Relaxed crystal structures

Sr2Zn2As3 (C2/m), relaxed in PBE:
{"group": "C2/m", "cell": {"a": 16.359, "b": 4.315, "c": 12.062, "beta": 126.38}, "sites": [["Sr", "4i", 0.1056, 0, 0.4492], ["Sr", "4i", 0.234, 0, 0.8371], ["Zn", "4i", 0.0884, 0, 0.1505], ["Zn", "4i", 0.4614, 0, 0.1872], ["As", "4i", 0.1098, 0, 0.9569], ["As", "4i", 0.3484, 0, 0.7038], ["As", "4i", 0.4239, 0, 0.3749]]}

SrZn2Sb2 (P-3m1), relaxed in PBE:
{"group": "P-3m1", "cell": {"a": 4.558, "c": 7.744}, "sites": [["Sr", "1a", 0, 0, 0], ["Zn", "2d", "1/3", "2/3", 0.6349], ["Sb", "2d", "1/3", "2/3", 0.2705]]}

KSrSb (P4/nmm), relaxed in PBE:
{"group": "P4/nmm", "origin": 2, "cell": {"a": 5.634, "c": 8.451}, "sites": [["Sr", "2a", 0.75, 0.25, 0], ["Sb", "2c", 0.25, 0.25, 0.2091], ["K", "2c", 0.25, 0.25, 0.6231]]}

Sr2MgSb2 (Cmc21), no spin, relaxed in PBE:
{"group": "Cmc2_1", "cell": {"a": 4.79, "b": 17.918, "c": 8.059}, "sites": [["Sr", "4a", 0, 0.297, 0.55], ["Sr", "4a", 0, 0.47, 0.2168], ["Mg", "4a", 0, 0.0943, 0.3719], ["Sb", "4a", 0, 0.0639, 0.0072], ["Sb", "4a", 0, 0.3283, -0.0404]]}

Sr2MgBi2 (Cmc21), relaxed in PBE:
{"group": "Cmc2_1", "cell": {"a": 4.905, "b": 18.3, "c": 8.119}, "sites": [["Sr", "4a", 0, 0.2976, 0.55], ["Sr", "4a", 0, 0.4729, 0.2175], ["Mg", "4a", 0, 0.0947, 0.3759], ["Bi", "4a", 0, 0.0661, 0.0044], ["Bi", "4a", 0, 0.3273, -0.0319]]}
